Relaxed structures from a DFT study of HCO adsorbed on Rh(111) precovered with 3.0 CH2CHCH2 per nm²

They can include metastable forms and reference structures, such as a clean host or a free molecule. Learned potentials proposed many of the starting structures, and made any amorphous part.

A slab (C10H16ORh64), relaxed in rev-vdW-DF2 with the first 32 atoms held:
91
Lattice="10.7803 0 0 -5.3901 9.336 0 0 0 22.5" pbc="T T F"
Rh 0 1.556 6
Rh 2.695 1.556 6
Rh 5.39 1.556 6
Rh 8.085 1.556 6
Rh -1.347 3.89 6
Rh 1.347 3.89 6
Rh 4.043 3.89 6
Rh 6.738 3.89 6
Rh -2.695 6.224 6
Rh 0 6.224 6
Rh 2.695 6.224 6
Rh 5.39 6.224 6
Rh -4.043 8.558 6
Rh -1.348 8.558 6
Rh 1.348 8.558 6
Rh 4.043 8.558 6
Rh 1.347 0.778 8.2
Rh 4.043 0.778 8.2
Rh 6.738 0.778 8.2
Rh 9.433 0.778 8.2
Rh 0 3.112 8.2
Rh 2.695 3.112 8.2
Rh 5.39 3.112 8.2
Rh 8.085 3.112 8.2
Rh -1.347 5.446 8.2
Rh 1.347 5.446 8.2
Rh 4.043 5.446 8.2
Rh 6.738 5.446 8.2
Rh -2.695 7.78 8.2
Rh 0 7.78 8.2
Rh 2.695 7.78 8.2
Rh 5.39 7.78 8.2
Rh 1.343 7.011 10.343
Rh 2.69 0.008 10.391
Rh 8.07 0.013 10.372
Rh 1.344 2.344 10.388
Rh 4.032 2.341 10.354
Rh 6.729 2.341 10.386
Rh 9.42 2.338 10.357
Rh -0.004 4.659 10.382
Rh 2.696 4.667 10.37
Rh 5.397 4.672 10.411
Rh 8.075 4.675 10.395
Rh -1.366 7.008 10.385
Rh 4.032 7.007 10.36
Rh 6.731 6.995 10.386
Rh -5.382 9.331 10.353
Rh -0.025 9.333 10.373
Rh -0.042 1.537 12.505
Rh 5.349 1.546 12.493
Rh -1.346 3.893 12.502
Rh 4.034 3.898 12.496
Rh 0.014 6.227 12.499
Rh -4.071 8.588 12.501
Rh 1.316 8.575 12.493
Rh 8.07 1.543 12.619
Rh 2.661 1.583 12.631
Rh -2.681 6.234 12.608
Rh 5.407 6.221 12.582
Rh 2.668 6.269 12.605
Rh 4.017 8.575 12.618
Rh 1.331 3.926 12.716
Rh 6.717 3.861 12.728
Rh -1.348 8.557 12.728
C 3.663 7.238 14.152
O 4.732 6.591 14.524
C 7.916 1.769 14.706
C 2.439 2.009 14.692
C 7.582 3.185 14.746
C 2.212 3.451 14.706
C -2.495 6.589 14.685
C -2.154 8.008 14.73
C 6.253 3.687 14.809
C 0.925 4.05 14.813
C -0.822 8.499 14.805
H 3.086 4.095 14.885
H 5.451 2.962 14.995
H 8.4 3.88 14.965
H -1.694 5.928 15.046
H 3.029 7.618 14.984
H -0.014 7.785 15.007
H -2.974 8.698 14.96
H 7.12 1.094 15.052
H 1.581 1.421 15.053
H 8.897 1.508 15.124
H 0.077 3.412 15.09
H -3.474 6.356 15.119
H 4.751 0.166 15.199
H 3.382 1.701 15.164
H 6.061 4.682 15.215
H 0.853 5.085 15.157

A slab (C10H16ORh64), relaxed in rev-vdW-DF2 with the first 32 atoms held:
91
Lattice="10.7803 0 0 -5.3901 9.336 0 0 0 22.5" pbc="T T F"
Rh 0 1.556 6
Rh 2.695 1.556 6
Rh 5.39 1.556 6
Rh 8.085 1.556 6
Rh -1.347 3.89 6
Rh 1.347 3.89 6
Rh 4.043 3.89 6
Rh 6.738 3.89 6
Rh -2.695 6.224 6
Rh 0 6.224 6
Rh 2.695 6.224 6
Rh 5.39 6.224 6
Rh -4.043 8.558 6
Rh -1.348 8.558 6
Rh 1.348 8.558 6
Rh 4.043 8.558 6
Rh 1.347 0.778 8.2
Rh 4.043 0.778 8.2
Rh 6.738 0.778 8.2
Rh 9.433 0.778 8.2
Rh 0 3.112 8.2
Rh 2.695 3.112 8.2
Rh 5.39 3.112 8.2
Rh 8.085 3.112 8.2
Rh -1.347 5.446 8.2
Rh 1.347 5.446 8.2
Rh 4.043 5.446 8.2
Rh 6.738 5.446 8.2
Rh -2.695 7.78 8.2
Rh 0 7.78 8.2
Rh 2.695 7.78 8.2
Rh 5.39 7.78 8.2
Rh 2.698 0.005 10.38
Rh 5.373 0.001 10.358
Rh 8.067 0.003 10.362
Rh 10.768 0.001 10.357
Rh 1.353 2.332 10.369
Rh 4.036 2.342 10.399
Rh 6.731 2.329 10.368
Rh 9.427 2.339 10.384
Rh -2.689 4.668 10.362
Rh -0.005 4.669 10.385
Rh 2.702 4.668 10.355
Rh 5.386 4.672 10.388
Rh -1.349 7.007 10.395
Rh 1.333 6.989 10.389
Rh 4.037 7.016 10.397
Rh 6.732 6.989 10.377
Rh 0.01 1.567 12.494
Rh 5.405 1.566 12.507
Rh 1.365 3.883 12.495
Rh 6.76 3.87 12.516
Rh -2.712 6.236 12.501
Rh 2.677 6.242 12.5
Rh -4.062 8.553 12.487
Rh 1.306 8.559 12.504
Rh -1.345 3.894 12.618
Rh 4.058 3.909 12.624
Rh -1.367 8.578 12.629
Rh 4.037 8.574 12.573
Rh 8.092 1.548 12.716
Rh 2.675 1.563 12.724
Rh 0.015 6.21 12.733
Rh 5.4 6.231 12.707
C 8.469 0.864 14.461
C 3.399 1.012 14.74
C -1.162 4.182 14.698
C 4.283 4.335 14.688
C -0.819 5.6 14.74
C 4.504 5.777 14.694
C -1.67 8.925 14.693
O 3.701 9.12 14.651
C 2.071 1.523 14.786
C 0.514 6.096 14.811
C 5.781 6.394 14.807
H 3.627 6.42 14.859
H 1.246 0.825 14.973
H 4.221 1.691 14.991
H -0.373 3.501 15.05
H 5.144 3.75 15.046
H 1.317 5.376 15.01
H -1.634 6.295 14.966
H -2.495 8.274 15.019
H -2.143 3.937 15.129
H 6.637 5.775 15.1
H 5.825 7.437 15.134
H 1.899 2.53 15.175
H 3.343 4.024 15.163
H 0.698 7.094 15.215
H -0.717 8.67 15.174
H 8.151 1.422 15.374

A slab (C10H16ORh64), relaxed in rev-vdW-DF2 with the first 32 atoms held:
91
Lattice="10.7803 0 0 -5.3901 9.336 0 0 0 22.5" pbc="T T F"
Rh 0 1.556 6
Rh 2.695 1.556 6
Rh 5.39 1.556 6
Rh 8.085 1.556 6
Rh -1.347 3.89 6
Rh 1.347 3.89 6
Rh 4.043 3.89 6
Rh 6.738 3.89 6
Rh -2.695 6.224 6
Rh 0 6.224 6
Rh 2.695 6.224 6
Rh 5.39 6.224 6
Rh -4.043 8.558 6
Rh -1.348 8.558 6
Rh 1.348 8.558 6
Rh 4.043 8.558 6
Rh 1.347 0.778 8.2
Rh 4.043 0.778 8.2
Rh 6.738 0.778 8.2
Rh 9.433 0.778 8.2
Rh 0 3.112 8.2
Rh 2.695 3.112 8.2
Rh 5.39 3.112 8.2
Rh 8.085 3.112 8.2
Rh -1.347 5.446 8.2
Rh 1.347 5.446 8.2
Rh 4.043 5.446 8.2
Rh 6.738 5.446 8.2
Rh -2.695 7.78 8.2
Rh 0 7.78 8.2
Rh 2.695 7.78 8.2
Rh 5.39 7.78 8.2
Rh 1.343 7.012 10.343
Rh 2.69 0.008 10.391
Rh 8.069 0.013 10.372
Rh 1.344 2.344 10.388
Rh 4.031 2.341 10.354
Rh 6.728 2.341 10.386
Rh 9.419 2.338 10.357
Rh -0.004 4.66 10.382
Rh 2.696 4.667 10.37
Rh 5.396 4.673 10.41
Rh 8.074 4.675 10.396
Rh -1.366 7.008 10.385
Rh 4.032 7.008 10.359
Rh 6.73 6.995 10.386
Rh -5.383 9.331 10.353
Rh -0.026 9.333 10.373
Rh -0.043 1.537 12.504
Rh 5.347 1.547 12.493
Rh -1.347 3.894 12.501
Rh 4.032 3.898 12.495
Rh 0.013 6.227 12.499
Rh -4.072 8.588 12.5
Rh 1.315 8.576 12.493
Rh 8.07 1.546 12.619
Rh 2.659 1.584 12.632
Rh -2.682 6.234 12.609
Rh 5.406 6.222 12.583
Rh 2.667 6.269 12.605
Rh 4.017 8.576 12.618
Rh 1.33 3.927 12.715
Rh 6.716 3.862 12.729
Rh -1.349 8.558 12.728
C 3.662 7.24 14.151
O 4.731 6.593 14.524
C 7.92 1.782 14.706
C 2.426 2.008 14.693
C 7.572 3.196 14.746
C 2.201 3.45 14.707
C -2.5 6.591 14.686
C -2.158 8.009 14.73
C 6.239 3.686 14.806
C 0.915 4.051 14.812
C -0.825 8.5 14.806
H 3.075 4.093 14.889
H 1.565 1.422 15.048
H 5.443 2.953 14.99
H 8.383 3.898 14.969
H -1.699 5.93 15.049
H 3.028 7.62 14.983
H -0.019 7.786 15.008
H -2.977 8.701 14.957
H 7.131 1.1 15.054
H 8.904 1.531 15.124
H 0.065 3.416 15.085
H -3.479 6.359 15.119
H 4.748 0.167 15.199
H 3.365 1.697 15.169
H 6.036 4.679 15.212
H 0.845 5.087 15.155

A slab (C10H16ORh64), relaxed in rev-vdW-DF2 with the first 32 atoms held:
91
Lattice="10.7803 0 0 -5.3901 9.336 0 0 0 22.5" pbc="T T F"
Rh 0 1.556 6
Rh 2.695 1.556 6
Rh 5.39 1.556 6
Rh 8.085 1.556 6
Rh -1.347 3.89 6
Rh 1.347 3.89 6
Rh 4.043 3.89 6
Rh 6.738 3.89 6
Rh -2.695 6.224 6
Rh 0 6.224 6
Rh 2.695 6.224 6
Rh 5.39 6.224 6
Rh -4.043 8.558 6
Rh -1.348 8.558 6
Rh 1.348 8.558 6
Rh 4.043 8.558 6
Rh 1.347 0.778 8.2
Rh 4.043 0.778 8.2
Rh 6.738 0.778 8.2
Rh 9.433 0.778 8.2
Rh 0 3.112 8.2
Rh 2.695 3.112 8.2
Rh 5.39 3.112 8.2
Rh 8.085 3.112 8.2
Rh -1.347 5.446 8.2
Rh 1.347 5.446 8.2
Rh 4.043 5.446 8.2
Rh 6.738 5.446 8.2
Rh -2.695 7.78 8.2
Rh 0 7.78 8.2
Rh 2.695 7.78 8.2
Rh 5.39 7.78 8.2
Rh 4.046 2.333 10.34
Rh -0.003 0.011 10.371
Rh 5.383 0.001 10.37
Rh 1.332 2.339 10.376
Rh 6.749 2.344 10.407
Rh 9.424 2.325 10.389
Rh -0.004 4.674 10.397
Rh 2.671 4.664 10.374
Rh 5.387 4.673 10.385
Rh 8.087 4.658 10.367
Rh -1.349 7.002 10.391
Rh 1.341 6.999 10.365
Rh 4.038 6.991 10.377
Rh 6.726 7 10.358
Rh -2.694 9.322 10.378
Rh 2.685 9.324 10.364
Rh 2.709 1.544 12.494
Rh 5.356 1.571 12.5
Rh -1.367 3.911 12.505
Rh 4.014 3.877 12.496
Rh -2.71 6.221 12.492
Rh 2.676 6.196 12.502
Rh -4.081 8.551 12.504
Rh 0.024 1.554 12.6
Rh 8.076 1.593 12.579
Rh -0.025 6.247 12.65
Rh 5.354 6.227 12.627
Rh 1.37 8.539 12.589
Rh 4.039 8.548 12.619
Rh 1.352 3.878 12.727
Rh 6.712 3.895 12.711
Rh -1.369 8.57 12.718
C 2.722 8.898 14.144
O 7.993 0.801 14.525
C 0.269 1.817 14.682
C 0.544 3.247 14.734
C 6.599 5.064 14.726
C 5.455 5.96 14.714
C -0.242 6.691 14.713
C -0.584 8.113 14.747
C 6.533 3.648 14.823
C 1.849 3.81 14.811
C -1.911 8.623 14.796
H 7.582 5.529 14.885
H 1.101 1.178 15.009
H 2.691 3.137 15.012
H -0.308 3.901 14.957
H -2.741 7.941 15.015
H 2.725 8.15 14.97
H 0.223 8.814 14.984
H -0.694 1.514 15.106
H 5.568 3.191 15.076
H 4.512 5.515 15.06
H -1.033 6.029 15.095
H 5.634 6.956 15.14
H 3.329 0.31 15.151
H 7.403 3.095 15.183
H 1.976 4.818 15.212
H 0.732 6.466 15.167

A slab (C10H16ORh64), relaxed in rev-vdW-DF2 with the first 32 atoms held:
91
Lattice="10.7803 0 0 -5.3901 9.336 0 0 0 22.5" pbc="T T F"
Rh 0 1.556 6
Rh 2.695 1.556 6
Rh 5.39 1.556 6
Rh 8.085 1.556 6
Rh -1.347 3.89 6
Rh 1.347 3.89 6
Rh 4.043 3.89 6
Rh 6.738 3.89 6
Rh -2.695 6.224 6
Rh 0 6.224 6
Rh 2.695 6.224 6
Rh 5.39 6.224 6
Rh -4.043 8.558 6
Rh -1.348 8.558 6
Rh 1.348 8.558 6
Rh 4.043 8.558 6
Rh 1.347 0.778 8.2
Rh 4.043 0.778 8.2
Rh 6.738 0.778 8.2
Rh 9.433 0.778 8.2
Rh 0 3.112 8.2
Rh 2.695 3.112 8.2
Rh 5.39 3.112 8.2
Rh 8.085 3.112 8.2
Rh -1.347 5.446 8.2
Rh 1.347 5.446 8.2
Rh 4.043 5.446 8.2
Rh 6.738 5.446 8.2
Rh -2.695 7.78 8.2
Rh 0 7.78 8.2
Rh 2.695 7.78 8.2
Rh 5.39 7.78 8.2
Rh 4.046 2.334 10.34
Rh -0.003 0.011 10.371
Rh 5.383 0.001 10.37
Rh 1.332 2.339 10.376
Rh 6.749 2.344 10.407
Rh 9.424 2.325 10.388
Rh -0.004 4.674 10.397
Rh 2.671 4.664 10.374
Rh 5.387 4.673 10.385
Rh 8.088 4.659 10.367
Rh -1.349 7.002 10.391
Rh 1.341 7 10.365
Rh 4.038 6.991 10.377
Rh 6.726 7 10.358
Rh -2.694 9.323 10.378
Rh 2.685 9.324 10.364
Rh 2.709 1.544 12.494
Rh 5.356 1.571 12.5
Rh -1.367 3.911 12.505
Rh 4.014 3.877 12.496
Rh -2.71 6.221 12.492
Rh 2.676 6.196 12.502
Rh -4.081 8.551 12.504
Rh 0.024 1.555 12.6
Rh 8.076 1.592 12.579
Rh -0.025 6.248 12.649
Rh 5.354 6.227 12.628
Rh 1.37 8.54 12.59
Rh 4.04 8.549 12.618
Rh 1.353 3.879 12.727
Rh 6.713 3.895 12.711
Rh -1.369 8.57 12.717
C 2.725 8.898 14.144
O 7.993 0.801 14.526
C 0.271 1.823 14.682
C 0.548 3.252 14.734
C 6.602 5.067 14.726
C 5.456 5.959 14.715
C -0.238 6.692 14.712
C -0.585 8.113 14.747
C 6.541 3.651 14.823
C 1.854 3.812 14.81
C -1.912 8.619 14.796
H -3.196 5.535 14.88
H 1.102 1.183 15.008
H 2.695 3.137 15.011
H -0.303 3.908 14.958
H -2.741 7.935 15.013
H 2.728 8.15 14.971
H 0.221 8.816 14.984
H -0.693 1.52 15.107
H 5.579 3.191 15.079
H 4.514 5.51 15.062
H -1.027 6.028 15.097
H 5.631 6.955 15.14
H 3.325 0.306 15.152
H 7.413 3.101 15.183
H 1.984 4.82 15.21
H 0.737 6.47 15.165

A slab (C9H15Rh64), relaxed in rev-vdW-DF2 with the first 32 atoms held:
88
Lattice="10.7803 0 0 -5.3901 9.336 0 0 0 22.5" pbc="T T F"
Rh 0 1.556 6
Rh 2.695 1.556 6
Rh 5.39 1.556 6
Rh 8.085 1.556 6
Rh -1.347 3.89 6
Rh 1.347 3.89 6
Rh 4.043 3.89 6
Rh 6.738 3.89 6
Rh -2.695 6.224 6
Rh 0 6.224 6
Rh 2.695 6.224 6
Rh 5.39 6.224 6
Rh -4.043 8.558 6
Rh -1.348 8.558 6
Rh 1.348 8.558 6
Rh 4.043 8.558 6
Rh 1.347 0.778 8.2
Rh 4.043 0.778 8.2
Rh 6.738 0.778 8.2
Rh 9.433 0.778 8.2
Rh 0 3.112 8.2
Rh 2.695 3.112 8.2
Rh 5.39 3.112 8.2
Rh 8.085 3.112 8.2
Rh -1.347 5.446 8.2
Rh 1.347 5.446 8.2
Rh 4.043 5.446 8.2
Rh 6.738 5.446 8.2
Rh -2.695 7.78 8.2
Rh 0 7.78 8.2
Rh 2.695 7.78 8.2
Rh 5.39 7.78 8.2
Rh 1.338 7.007 10.345
Rh 0.009 0.003 10.356
Rh 2.699 0.01 10.398
Rh 5.367 -0.001 10.376
Rh 8.071 0.018 10.373
Rh 1.346 2.343 10.387
Rh 4.034 2.333 10.359
Rh 6.73 2.34 10.386
Rh 9.418 2.34 10.36
Rh -0.007 4.658 10.382
Rh 2.687 4.66 10.37
Rh 5.4 4.655 10.393
Rh 8.075 4.675 10.399
Rh -4.031 7.001 10.367
Rh -1.364 7.007 10.386
Rh 4.045 6.998 10.359
Rh -0.037 1.543 12.506
Rh 5.356 1.546 12.498
Rh -1.35 3.897 12.504
Rh 4.033 3.916 12.503
Rh 0.022 6.226 12.499
Rh 5.371 6.246 12.523
Rh 2.693 6.254 12.508
Rh -4.084 8.579 12.51
Rh 1.355 8.556 12.506
Rh 4.034 8.558 12.521
Rh 8.07 1.543 12.626
Rh 2.665 1.583 12.633
Rh -2.698 6.241 12.62
Rh 1.326 3.919 12.72
Rh 6.708 3.881 12.736
Rh -1.336 8.556 12.724
C 7.872 1.821 14.704
C 2.419 1.997 14.694
C 7.541 3.24 14.743
C 2.186 3.437 14.712
C -2.438 6.59 14.688
C -2.117 8.013 14.733
C 6.212 3.747 14.812
C 0.898 4.036 14.812
C -0.792 8.524 14.801
H 3.057 4.083 14.895
H 7.074 1.148 15.048
H 1.56 1.404 15.045
H 5.406 3.03 15.007
H 8.361 3.93 14.972
H -1.62 5.938 15.028
H 0.031 7.829 15.001
H -2.945 8.692 14.965
H 8.848 1.559 15.135
H 0.048 3.4 15.083
H 4.765 0.198 15.184
H 3.359 1.69 15.172
H 6.033 4.743 15.222
H 0.826 5.072 15.157
H -3.399 6.339 15.154
